Relaxed structures from a DFT study of CH4 adsorbed on amorphous Si3N4 with 4.3 NH2 and 4.3 NH per nm²

They can include metastable forms and reference structures, such as a clean host or a free molecule. Learned potentials proposed many of the starting structures, and made any amorphous part.

A slab (CH32N46Si31), relaxed in r2SCAN+rVV10 with the first 39 atoms held:
110
Lattice="10.7284 0 0 0.5929 10.8538 0 0 0 26" pbc="T T F"
H 2.188 4.547 5
H 5.754 2.33 5.18
H 10.494 4.261 5.169
H 3.997 7.335 5.398
H 6.981 8.052 5.417
H 3.483 2.948 5.589
H 6.258 10.457 5.727
H 5.228 4.859 5.786
Si 1.007 4.577 5.898
H 1.956 8.568 6.009
H 10.335 1.802 6.179
N 3.734 6.919 6.282
Si 5.192 1.868 6.478
N 3.711 2.662 6.536
N 8.811 6.255 6.483
H 2.967 10.382 6.474
N 5.474 0.144 6.553
H 8.732 0.884 6.606
H 11.187 8.916 6.608
N 0.959 6.191 6.706
Si 7.428 7.49 6.714
N 8.138 0.096 6.828
Si 4.791 5.75 6.882
Si 2.231 7.385 6.867
N 10.335 8.554 7.019
N 1.193 3.546 7.276
Si 10.277 6.88 7.401
N 3.258 10.443 7.433
Si 10.619 2.415 7.501
N 6.178 6.616 7.522
Si 6.697 0.455 7.707
N 6.376 2.136 7.84
Si 2.889 3.427 7.774
Si 9.291 9.658 7.783
Si 8.696 4.95 7.914
N 7.897 8.588 7.904
N 9.094 3.269 7.985
N 3.942 4.813 8.137
N 2.371 7.853 8.543
Si 2.261 0.795 8.616
N 0.538 1.137 8.561
Si 3.485 9.261 8.629
Si 7.496 3.029 8.838
N 9.803 5.96 8.787
N 7.274 4.74 8.892
N 3.076 2.261 8.997
N 4.979 8.626 8.998
Si 6.638 8.917 9.039
Si 6.423 6.199 9.216
N 7.101 10.531 9.344
N 9.644 10.519 9.316
Si 3.916 5.099 9.822
N 3.425 10.559 9.807
Si 10.524 0.267 9.898
Si 1.962 7.07 10.1
N 7.037 7.589 10.098
N 5.012 6.284 10.249
N 2.29 5.347 10.265
N 7.788 2.46 10.458
Si 10.04 5.743 10.45
Si 8.423 10.338 10.511
Si 3.652 2.448 10.621
N 4.63 3.794 10.597
Si 4.699 7.945 10.613
N 0.964 9.682 10.613
N 10.53 4.113 10.831
N 11.109 7.056 10.76
N 3.032 7.994 11.138
N 4.74 1.269 11.239
N 10.48 1.355 11.269
Si 9.435 2.774 11.275
Si 4.378 10.706 11.261
Si 1.468 4.263 11.396
Si 10.636 8.576 11.425
N 8.957 8.863 11.376
Si 6.448 1.775 11.541
H 5.08 4.027 11.475
N 8.73 6.025 11.515
Si 7.918 7.508 11.542
N 2.223 2.695 11.583
N 5.262 9.277 11.586
Si 2.144 9.366 11.839
N 7.383 0.39 11.899
Si 1.269 1.397 12.225
H 8.579 5.32 12.229
N 2.945 10.831 12.316
H 5.768 9.12 12.451
H 7.845 10.67 12.719
N 6.192 2.856 12.841
N 9.004 3.2 12.908
N 0.859 8.813 12.877
N 1.614 4.98 12.955
N 7.028 7.637 13.031
H 1.269 5.922 13.072
H 6.905 3.476 13.19
H 6.348 6.913 13.229
H 8.56 2.443 13.416
H 5.356 2.8 13.398
H 9.85 3.433 13.421
H 0.972 8.148 13.628
H 1.378 4.399 13.748
N 0.783 1.822 13.834
H 7.612 7.759 13.848
H 3.581 7.049 13.869
H 10.729 1.271 14.168
H 3.772 8.737 14.402
H 1.538 1.708 14.5
C 3.737 7.699 14.73
H 4.675 7.445 15.223
H 2.919 7.567 15.437

A slab (CH32N46Si31), relaxed in r2SCAN+rVV10 with the first 39 atoms held:
110
Lattice="10.7284 0 0 0.5929 10.8538 0 0 0 26" pbc="T T F"
H 2.188 4.547 5
H 5.754 2.33 5.18
H 10.494 4.261 5.169
H 3.997 7.335 5.398
H 6.981 8.052 5.417
H 3.483 2.948 5.589
H 6.258 10.457 5.727
H 5.228 4.859 5.786
Si 1.007 4.577 5.898
H 1.956 8.568 6.009
H 10.335 1.802 6.179
N 3.734 6.919 6.282
Si 5.192 1.868 6.478
N 3.711 2.662 6.536
N 8.811 6.255 6.483
H 2.967 10.382 6.474
N 5.474 0.144 6.553
H 8.732 0.884 6.606
H 11.187 8.916 6.608
N 0.959 6.191 6.706
Si 7.428 7.49 6.714
N 8.138 0.096 6.828
Si 4.791 5.75 6.882
Si 2.231 7.385 6.867
N 10.335 8.554 7.019
N 1.193 3.546 7.276
Si 10.277 6.88 7.401
N 3.258 10.443 7.433
Si 10.619 2.415 7.501
N 6.178 6.616 7.522
Si 6.697 0.455 7.707
N 6.376 2.136 7.84
Si 2.889 3.427 7.774
Si 9.291 9.658 7.783
Si 8.696 4.95 7.914
N 7.897 8.588 7.904
N 9.094 3.269 7.985
N 3.942 4.813 8.137
N 2.371 7.853 8.543
Si 2.261 0.795 8.616
N 0.538 1.137 8.561
Si 3.485 9.261 8.629
Si 7.496 3.029 8.838
N 9.803 5.96 8.787
N 7.274 4.74 8.892
N 3.076 2.261 8.997
N 4.979 8.626 8.998
Si 6.638 8.917 9.039
Si 6.423 6.199 9.216
N 7.101 10.531 9.344
N 9.644 10.519 9.316
Si 3.916 5.099 9.822
N 3.425 10.559 9.807
Si 10.524 0.267 9.898
Si 1.962 7.069 10.1
N 7.037 7.589 10.098
N 5.012 6.284 10.249
N 2.29 5.347 10.265
N 7.788 2.46 10.458
Si 10.04 5.743 10.45
Si 8.423 10.338 10.511
Si 3.652 2.448 10.621
N 4.63 3.794 10.597
Si 4.699 7.945 10.613
N 0.964 9.682 10.613
N 10.53 4.113 10.831
N 11.109 7.056 10.76
N 3.032 7.994 11.138
N 4.74 1.269 11.239
N 10.48 1.355 11.269
Si 9.435 2.774 11.275
Si 4.378 10.706 11.261
Si 1.468 4.263 11.396
Si 10.636 8.576 11.425
N 8.958 8.863 11.376
Si 6.448 1.775 11.541
H 5.079 4.027 11.475
N 8.73 6.025 11.515
Si 7.918 7.508 11.542
N 2.223 2.695 11.583
N 5.262 9.277 11.586
Si 2.144 9.366 11.839
N 7.383 0.39 11.899
Si 1.269 1.397 12.225
H 8.579 5.32 12.229
N 2.945 10.831 12.317
H 5.767 9.121 12.451
H 7.845 10.67 12.719
N 6.192 2.856 12.841
N 9.004 3.201 12.907
N 0.86 8.812 12.878
N 1.613 4.979 12.955
N 7.028 7.637 13.031
H 1.268 5.921 13.073
H 6.905 3.477 13.19
H 6.348 6.913 13.229
H 8.561 2.443 13.416
H 5.356 2.8 13.398
H 9.85 3.434 13.42
H 0.972 8.147 13.628
H 1.377 4.398 13.748
N 0.782 1.821 13.834
H 7.612 7.759 13.848
H 3.582 7.055 13.874
H 10.727 1.272 14.167
H 3.775 8.745 14.404
H 1.537 1.706 14.501
C 3.736 7.707 14.733
H 4.671 7.452 15.231
H 2.915 7.579 15.437

A slab (CH32N46Si31), relaxed in r2SCAN+rVV10 with the first 39 atoms held:
110
Lattice="10.7284 0 0 0.5929 10.8538 0 0 0 26" pbc="T T F"
H 2.188 4.547 5
H 5.754 2.33 5.18
H 10.494 4.261 5.169
H 3.997 7.335 5.398
H 6.981 8.052 5.417
H 3.483 2.948 5.589
H 6.258 10.457 5.727
H 5.228 4.859 5.786
Si 1.007 4.577 5.898
H 1.956 8.568 6.009
H 10.335 1.802 6.179
N 3.734 6.919 6.282
Si 5.192 1.868 6.478
N 3.711 2.662 6.536
N 8.811 6.255 6.483
H 2.967 10.382 6.474
N 5.474 0.144 6.553
H 8.732 0.884 6.606
H 11.187 8.916 6.608
N 0.959 6.191 6.706
Si 7.428 7.49 6.714
N 8.138 0.096 6.828
Si 4.791 5.75 6.882
Si 2.231 7.385 6.867
N 10.335 8.554 7.019
N 1.193 3.546 7.276
Si 10.277 6.88 7.401
N 3.258 10.443 7.433
Si 10.619 2.415 7.501
N 6.178 6.616 7.522
Si 6.697 0.455 7.707
N 6.376 2.136 7.84
Si 2.889 3.427 7.774
Si 9.291 9.658 7.783
Si 8.696 4.95 7.914
N 7.897 8.588 7.904
N 9.094 3.269 7.985
N 3.942 4.813 8.137
N 2.371 7.853 8.543
Si 2.261 0.795 8.616
N 0.538 1.137 8.562
Si 3.485 9.261 8.629
Si 7.496 3.03 8.838
N 9.803 5.96 8.787
N 7.274 4.741 8.891
N 3.076 2.261 8.997
N 4.979 8.625 8.999
Si 6.638 8.917 9.039
Si 6.424 6.2 9.216
N 7.101 10.531 9.343
N 9.643 10.519 9.316
Si 3.917 5.098 9.823
N 3.425 10.558 9.807
Si 10.523 0.268 9.897
Si 1.963 7.069 10.1
N 7.038 7.589 10.098
N 5.013 6.284 10.249
N 2.291 5.346 10.266
Si 10.04 5.741 10.45
N 7.787 2.462 10.458
Si 8.422 10.338 10.509
Si 3.651 2.448 10.621
N 4.63 3.793 10.598
Si 4.699 7.944 10.615
N 0.964 9.682 10.61
N 10.53 4.112 10.831
N 11.109 7.055 10.758
N 3.033 7.994 11.141
N 4.739 1.269 11.238
N 10.477 1.354 11.27
Si 9.433 2.774 11.274
Si 4.378 10.706 11.262
Si 1.469 4.262 11.397
Si 10.636 8.576 11.419
N 8.958 8.864 11.377
Si 6.447 1.776 11.541
H 5.076 4.027 11.478
N 8.729 6.024 11.514
Si 7.92 7.508 11.542
N 2.221 2.693 11.581
N 5.262 9.277 11.587
Si 2.145 9.367 11.836
N 7.38 0.39 11.894
Si 1.267 1.396 12.227
H 8.584 5.322 12.231
N 2.943 10.831 12.316
H 5.77 9.123 12.45
H 7.861 10.682 12.725
N 6.193 2.852 12.845
N 9.003 3.199 12.907
N 0.858 8.815 12.874
N 1.614 4.977 12.956
N 7.036 7.637 13.036
H 1.291 5.927 13.07
H 6.905 3.472 13.194
H 6.383 6.891 13.246
H 8.561 2.437 13.411
H 5.357 2.795 13.402
H 9.849 3.427 13.421
H 0.964 8.148 13.625
H 1.364 4.401 13.748
N 0.779 1.821 13.835
H 7.63 7.779 13.843
H 10.716 1.283 14.169
H 9.701 10.224 14.248
H 1.531 1.703 14.504
H 8.12 10.015 15.05
H 8.309 0.747 15.062
C 9.082 10.527 15.092
H 9.582 10.27 16.024

A slab (CH32N46Si31), relaxed in r2SCAN+rVV10 with the first 39 atoms held:
110
Lattice="10.7284 0 0 0.5929 10.8538 0 0 0 26" pbc="T T F"
H 2.188 4.547 5
H 5.754 2.33 5.18
H 10.494 4.261 5.169
H 3.997 7.335 5.398
H 6.981 8.052 5.417
H 3.483 2.948 5.589
H 6.258 10.457 5.727
H 5.228 4.859 5.786
Si 1.007 4.577 5.898
H 1.956 8.568 6.009
H 10.335 1.802 6.179
N 3.734 6.919 6.282
Si 5.192 1.868 6.478
N 3.711 2.662 6.536
N 8.811 6.255 6.483
H 2.967 10.382 6.474
N 5.474 0.144 6.553
H 8.732 0.884 6.606
H 11.187 8.916 6.608
N 0.959 6.191 6.706
Si 7.428 7.49 6.714
N 8.138 0.096 6.828
Si 4.791 5.75 6.882
Si 2.231 7.385 6.867
N 10.335 8.554 7.019
N 1.193 3.546 7.276
Si 10.277 6.88 7.401
N 3.258 10.443 7.433
Si 10.619 2.415 7.501
N 6.178 6.616 7.522
Si 6.697 0.455 7.707
N 6.376 2.136 7.84
Si 2.889 3.427 7.774
Si 9.291 9.658 7.783
Si 8.696 4.95 7.914
N 7.897 8.588 7.904
N 9.094 3.269 7.985
N 3.942 4.813 8.137
N 2.371 7.853 8.543
Si 2.261 0.795 8.616
N 0.538 1.137 8.562
Si 3.485 9.261 8.629
Si 7.496 3.03 8.838
N 9.803 5.96 8.787
N 7.274 4.741 8.891
N 3.076 2.261 8.997
N 4.979 8.625 8.999
Si 6.638 8.917 9.039
Si 6.424 6.2 9.216
N 7.101 10.531 9.343
N 9.643 10.519 9.316
Si 3.917 5.098 9.823
N 3.425 10.558 9.807
Si 10.523 0.268 9.897
Si 1.963 7.068 10.1
N 7.038 7.589 10.098
N 5.013 6.284 10.249
N 2.291 5.346 10.266
Si 10.04 5.741 10.45
N 7.787 2.462 10.458
Si 8.422 10.338 10.51
Si 3.651 2.448 10.622
N 4.63 3.793 10.598
Si 4.699 7.944 10.615
N 0.964 9.682 10.61
N 10.53 4.112 10.831
N 11.109 7.055 10.758
N 3.033 7.994 11.141
N 4.739 1.269 11.238
N 10.477 1.353 11.27
Si 9.434 2.774 11.274
Si 4.378 10.706 11.262
Si 1.469 4.262 11.397
Si 10.636 8.576 11.419
N 8.959 8.864 11.377
Si 6.447 1.776 11.541
H 5.076 4.027 11.478
N 8.729 6.024 11.514
Si 7.92 7.508 11.542
N 2.221 2.692 11.582
N 5.262 9.277 11.586
Si 2.145 9.367 11.836
N 7.38 0.39 11.894
Si 1.267 1.396 12.226
H 8.584 5.322 12.231
N 2.943 10.831 12.316
H 5.77 9.123 12.451
H 7.86 10.682 12.725
N 6.193 2.852 12.844
N 9.003 3.198 12.908
N 0.858 8.814 12.875
N 1.614 4.977 12.956
N 7.036 7.637 13.036
H 1.29 5.926 13.07
H 6.906 3.471 13.195
H 6.384 6.89 13.246
H 8.562 2.435 13.411
H 5.358 2.794 13.402
H 9.849 3.427 13.421
H 0.964 8.147 13.625
H 1.365 4.4 13.748
N 0.779 1.82 13.835
H 7.629 7.779 13.843
H 10.715 1.282 14.168
H 9.7 10.206 14.247
H 1.53 1.7 14.504
H 8.106 10.009 15.027
H 8.321 0.727 15.078
C 9.076 10.503 15.09
H 9.56 10.221 16.023
